Relaxed structures: P63/mmc Ti2GaN(0001) on 4H SiC(10-10)

4 cells of Ti2GaN(0001) on 1 of SiC(10-10), with [11-20] along [1-210]; the film is strained by +2.7% and −2.9% in the plane and +0.2% along its normal. The learned potential PET-MAD placed the film on the substrate, for up to three pairs of terminations. DFT then relaxed up to 6 Å on each side of the interface, with the rest of the substrate held and the rest of the film rigid, and the same atoms of each slab alone.

The strained slab of P63/mmc Ti2GaN(0001) alone (8 Ga, 8 N and 16 Ti atoms), relaxed in r2SCAN+rVV10:
32
Lattice="3.074 0 0 0 10.0628 0 0 0 25.6" pbc="T T F"
Ti 1.544 1.042 7.284
Ti 0.007 3.557 7.284
Ti 1.544 6.073 7.284
Ti 0.007 8.588 7.284
N 0.006 1.874 8.408
N 1.543 4.39 8.408
N 0.006 6.905 8.408
N 1.543 9.421 8.408
Ti 0.006 0.191 9.552
Ti 1.543 2.707 9.552
Ti 0.006 5.223 9.552
Ti 1.543 7.738 9.552
Ga 1.543 1.004 11.713
Ga 0.006 3.52 11.713
Ga 1.543 6.036 11.713
Ga 0.006 8.552 11.713
Ti 0.006 0.178 13.847
Ti 1.543 2.694 13.847
Ti 0.006 5.209 13.847
Ti 1.543 7.725 13.847
N 0.008 1.862 15.004
N 1.545 4.378 15.004
N 0.008 6.894 15.004
N 1.545 9.409 15.004
Ti 1.547 1.031 16.156
Ti 0.01 3.547 16.156
Ti 1.547 6.062 16.156
Ti 0.01 8.578 16.156
Ga 0.014 0.203 18.315
Ga 1.551 2.719 18.315
Ga 0.014 5.235 18.315
Ga 1.551 7.75 18.315
